Relaxed crystal structures

Nb54S (P4/mmm), no spin, relaxed in r2SCAN:
{"group": "P4/mmm", "cell": {"a": 9.935, "c": 10.063}, "sites": [["S", "1a", 0, 0, 0], ["Nb", "2g", 0, 0, 0.2239], ["Nb", "1b", 0, 0, 0.5], ["Nb", "8s", 0.3358, 0, 0.167], ["Nb", "4m", 0.3356, 0, 0.5], ["Nb", "8r", 0.3354, 0.3354, 0.1663], ["Nb", "4k", 0.334, 0.334, 0.5], ["Nb", "4j", 0.1713, 0.1713, 0], ["Nb", "8r", 0.1742, 0.1742, 0.3399], ["Nb", "4n", 0.1665, 0.5, 0], ["Nb", "8t", 0.1645, 0.5, 0.3324], ["Nb", "1c", 0.5, 0.5, 0], ["Nb", "2h", 0.5, 0.5, 0.33]]}

Nb24B16P (I4/m), no spin, relaxed in r2SCAN:
{"group": "I4/m", "cell": {"a": 8.846, "c": 13.495}, "sites": [["P", "2a", 0, 0, 0], ["Nb", "4e", 0, 0, 0.16], ["Nb", "4e", 0, 0, 0.3774], ["Nb", "8g", 0, 0.5, 0.1242], ["Nb", "8h", 0.256, 0.9226, 0], ["Nb", "8h", 0.7508, 0.4273, 0], ["Nb", "16i", 0.2559, 0.9262, 0.253], ["B", "16i", 0.2525, 0.1467, 0.1278], ["B", "16i", 0.2499, 0.1443, 0.3755]]}

Nb54P (P4/mmm), no spin, relaxed in r2SCAN:
{"group": "P4/mmm", "cell": {"a": 9.936, "c": 10.07}, "sites": [["P", "1a", 0, 0, 0], ["Nb", "2g", 0, 0, 0.2263], ["Nb", "1b", 0, 0, 0.5], ["Nb", "8s", 0.3349, 0, 0.1664], ["Nb", "4m", 0.3358, 0, 0.5], ["Nb", "8r", 0.3359, 0.3359, 0.1666], ["Nb", "4k", 0.3342, 0.3342, 0.5], ["Nb", "4j", 0.1729, 0.1729, 0], ["Nb", "8r", 0.1748, 0.1748, 0.3407], ["Nb", "4n", 0.1665, 0.5, 0], ["Nb", "8t", 0.1636, 0.5, 0.3319], ["Nb", "1c", 0.5, 0.5, 0], ["Nb", "2h", 0.5, 0.5, 0.3304]]}

Nb54N (P4/mmm), no spin, relaxed in r2SCAN:
{"group": "P4/mmm", "cell": {"a": 9.898, "c": 10.012}, "sites": [["N", "1a", 0, 0, 0], ["Nb", "2g", 0, 0, 0.2038], ["Nb", "1b", 0, 0, 0.5], ["Nb", "8s", 0.3355, 0, 0.1667], ["Nb", "4m", 0.3347, 0, 0.5], ["Nb", "8r", 0.3338, 0.3338, 0.1661], ["Nb", "4k", 0.3336, 0.3336, 0.5], ["Nb", "4j", 0.1589, 0.1589, 0], ["Nb", "8r", 0.1713, 0.1713, 0.3369], ["Nb", "4n", 0.1677, 0.5, 0], ["Nb", "8t", 0.1662, 0.5, 0.3327], ["Nb", "1c", 0.5, 0.5, 0], ["Nb", "2h", 0.5, 0.5, 0.3323]]}

Nb54O (P4/mmm), no spin, relaxed in r2SCAN:
{"group": "P4/mmm", "cell": {"a": 9.898, "c": 10.011}, "sites": [["O", "1a", 0, 0, 0], ["Nb", "2g", 0, 0, 0.2042], ["Nb", "1b", 0, 0, 0.5], ["Nb", "8s", 0.3353, 0, 0.1669], ["Nb", "4m", 0.3347, 0, 0.5], ["Nb", "8r", 0.3336, 0.3336, 0.1656], ["Nb", "4k", 0.3332, 0.3332, 0.5], ["Nb", "4j", 0.1621, 0.1621, 0], ["Nb", "8r", 0.1706, 0.1706, 0.3368], ["Nb", "4n", 0.1678, 0.5, 0], ["Nb", "8t", 0.1662, 0.5, 0.3327], ["Nb", "1c", 0.5, 0.5, 0], ["Nb", "2h", 0.5, 0.5, 0.3318]]}

Nb3B2 (P4/mbm), relaxed in PBEsol:
{"group": "P4/mbm", "cell": {"a": 6.167, "c": 3.269}, "sites": [["Nb", "2a", 0, 0, 0], ["Nb", "4h", 0.1786, 0.6786, 0.5], ["B", "4g", 0.3941, 0.8941, 0]]}
